Relaxed structures: F-43m YNiSb(100) on I41/amd ThCl4(001)

4 cells of YNiSb(100) on 1 of ThCl4(001), with [01-1] along [010]; the film is strained by −4.7% and −4.7% in the plane and +2.6% along its normal. The learned potential PET-MAD placed the film on the substrate, for up to three pairs of terminations. DFT then relaxed up to 6 Å on each side of the interface, with the rest of the substrate held and the rest of the film rigid, and the same atoms of each slab alone.

The interface (40 Cl, 28 Ni, 28 Sb, 10 Th and 28 Y atoms), relaxed in r2SCAN+rVV10:
134
Lattice="8.5036 0 0 0 8.5036 0 0 0 56" pbc="T T F"
Cl 8.502 1.63 7.379
Cl 0.003 6.864 7.377
Cl 6.018 4.25 7.719
Cl 2.481 4.263 7.725
Th 8.501 4.249 8.339
Cl 2.672 0.003 9.108
Cl 5.839 8.494 9.108
Th 0.004 8.5 9.72
Cl 0.002 2.592 10.551
Cl 8.501 5.904 10.552
Cl 4.256 2.676 10.956
Cl 4.24 5.818 10.963
Th 4.254 -0.001 11.549
Cl 1.607 -0.001 12.16
Cl 6.9 0.002 12.16
Cl 1.587 4.252 12.868
Cl 6.916 4.252 12.868
Th 4.252 4.252 13.44
Cl 4.252 1.587 14.012
Cl 4.252 6.916 14.012
Cl 0 1.587 14.74
Cl 0 6.916 14.74
Th 0 4.252 15.312
Cl 2.664 4.252 15.884
Cl 5.839 4.252 15.884
Cl 2.664 0 16.611
Cl 5.839 0 16.611
Th 0 0 17.183
Cl 0 2.664 17.755
Cl 0 5.839 17.755
Cl 4.252 2.664 18.483
Cl 4.252 5.839 18.483
Th 4.252 0 19.055
Cl 1.587 0 19.627
Cl 6.916 0 19.627
Cl 6.933 4.228 20.375
Cl 1.607 4.17 20.67
Th 4.274 4.258 20.836
Cl 4.228 1.602 21.517
Cl 4.091 6.924 21.491
Cl 0.055 1.575 22.206
Cl 0.12 6.795 22.241
Th 8.234 4.17 22.954
Cl 5.425 4.358 23.316
Cl 2.134 4.421 24.184
Cl 5.714 8.293 24.298
Th 8.407 8.426 24.571
Cl 2.361 1.018 24.96
Cl 7.45 2.504 25.1
Cl 7.715 5.739 25.221
Ni 2.251 3.954 26.37
Ni 6.428 8.151 26.384
Y 2.28 1.611 27.708
Y 6.503 1.897 27.787
Y 6.506 5.826 27.85
Sb 4.305 3.857 27.913
Y 2.267 6.074 27.857
Sb 0.019 8.118 27.922
Sb 0.242 3.853 28.021
Sb 4.433 8.088 28.017
Ni 0.137 1.701 29.486
Ni 4.373 1.742 29.5
Ni 0.124 6.005 29.52
Ni 4.374 5.959 29.543
Sb 2.255 1.712 31.084
Sb 6.505 1.739 31.088
Y 0.14 3.85 31.149
Y 4.366 3.846 31.142
Sb 2.253 5.995 31.123
Sb 6.503 5.967 31.116
Y 0.117 8.11 31.154
Y 4.388 8.11 31.156
Ni 2.253 3.853 32.742
Ni 6.505 3.853 32.742
Ni 2.253 8.105 32.742
Ni 6.505 8.105 32.742
Y 2.253 1.727 34.361
Y 6.505 1.727 34.361
Sb 0.127 3.853 34.361
Sb 4.379 3.853 34.361
Y 2.253 5.979 34.361
Y 6.505 5.979 34.361
Sb 0.127 8.105 34.361
Sb 4.379 8.105 34.361
Ni 0.127 1.727 35.98
Ni 4.379 1.727 35.98
Ni 0.127 5.979 35.98
Ni 4.379 5.979 35.98
Sb 2.253 1.727 37.599
Sb 6.505 1.727 37.599
Y 0.127 3.853 37.599
Y 4.379 3.853 37.599
Sb 2.253 5.979 37.599
Sb 6.505 5.979 37.599
Y 0.127 8.105 37.599
Y 4.379 8.105 37.599
Ni 2.253 3.853 39.218
Ni 6.505 3.853 39.218
Ni 2.253 8.105 39.218
Ni 6.505 8.105 39.218
Y 2.253 1.727 40.838
Y 6.505 1.727 40.838
Sb 0.127 3.853 40.838
Sb 4.379 3.853 40.838
Y 2.253 5.979 40.838
Y 6.505 5.979 40.838
Sb 0.127 8.105 40.838
Sb 4.379 8.105 40.838
Ni 0.127 1.727 42.457
Ni 4.379 1.727 42.457
Ni 0.127 5.979 42.457
Ni 4.379 5.979 42.457
Sb 2.245 1.728 44.06
Sb 6.511 1.728 44.06
Y 4.379 3.849 44.056
Y 0.127 3.859 44.056
Sb 2.259 5.98 44.06
Sb 6.497 5.98 44.06
Y 0.128 8.101 44.056
Y 4.378 8.11 44.056
Ni 2.254 3.854 45.662
Ni 6.506 3.856 45.661
Ni 2.254 8.108 45.661
Ni 6.506 8.106 45.662
Y 2.176 1.73 47.3
Y 6.582 1.729 47.299
Sb 4.379 3.833 47.289
Sb 0.126 3.877 47.284
Y 2.33 5.981 47.299
Y 6.428 5.982 47.3
Sb 0.127 8.085 47.289
Sb 4.378 8.129 47.284
Ni 4.383 1.73 48.641
Ni 0.131 5.982 48.641

The strained slab of F-43m YNiSb(100) alone (28 Ni, 28 Sb and 28 Y atoms), relaxed in r2SCAN+rVV10:
84
Lattice="8.5036 0 0 0 8.5036 0 0 0 35.84" pbc="T T F"
Ni 2.231 3.868 6.902
Ni 6.483 8.12 6.902
Y 2.231 1.654 8.206
Y 6.483 1.834 8.206
Sb 0.126 3.87 8.219
Sb 4.336 3.87 8.22
Y 6.483 5.905 8.206
Y 2.231 6.086 8.206
Sb 0.085 8.121 8.22
Sb 4.378 8.121 8.22
Ni 0.105 1.743 9.855
Ni 4.357 1.743 9.855
Ni 0.105 5.995 9.855
Ni 4.356 5.995 9.855
Sb 2.231 1.731 11.441
Sb 6.483 1.755 11.441
Sb 2.231 6.006 11.441
Sb 6.483 5.983 11.441
Y 0.117 3.869 11.455
Y 4.345 3.869 11.455
Y 0.094 8.121 11.455
Y 4.368 8.121 11.456
Ni 2.231 3.868 13.062
Ni 6.483 3.868 13.062
Ni 2.231 8.12 13.062
Ni 6.483 8.12 13.062
Y 2.231 1.742 14.681
Y 6.483 1.742 14.681
Sb 0.105 3.868 14.681
Sb 4.357 3.868 14.681
Y 2.231 5.994 14.681
Y 6.483 5.994 14.681
Sb 0.105 8.12 14.681
Sb 4.357 8.12 14.681
Ni 0.105 1.742 16.3
Ni 4.357 1.742 16.3
Ni 0.105 5.994 16.3
Ni 4.357 5.994 16.3
Sb 2.231 1.742 17.919
Sb 6.483 1.742 17.919
Y 0.105 3.868 17.919
Y 4.357 3.868 17.919
Sb 2.231 5.994 17.919
Sb 6.483 5.994 17.919
Y 0.105 8.12 17.919
Y 4.357 8.12 17.919
Ni 2.231 3.868 19.539
Ni 6.483 3.868 19.539
Ni 2.231 8.12 19.539
Ni 6.483 8.12 19.539
Y 2.231 1.742 21.158
Y 6.483 1.742 21.158
Sb 0.105 3.868 21.158
Sb 4.357 3.868 21.158
Y 2.231 5.994 21.158
Y 6.483 5.994 21.158
Sb 0.105 8.12 21.158
Sb 4.357 8.12 21.158
Ni 0.105 1.742 22.777
Ni 4.357 1.742 22.777
Ni 0.105 5.994 22.777
Ni 4.357 5.994 22.777
Sb 2.223 1.743 24.38
Sb 6.489 1.743 24.381
Y 0.105 3.874 24.376
Y 4.357 3.864 24.376
Sb 2.237 5.995 24.381
Sb 6.475 5.995 24.38
Y 0.105 8.116 24.376
Y 4.356 8.125 24.376
Ni 2.232 3.869 25.982
Ni 6.484 3.871 25.982
Ni 2.232 8.123 25.982
Ni 6.484 8.121 25.982
Y 2.154 1.745 27.621
Y 6.56 1.744 27.619
Sb 4.357 3.848 27.609
Sb 0.104 3.892 27.605
Y 2.308 5.996 27.619
Y 6.406 5.997 27.621
Sb 0.105 8.1 27.609
Sb 4.356 8.144 27.605
Ni 4.361 1.745 28.96
Ni 0.109 5.997 28.96
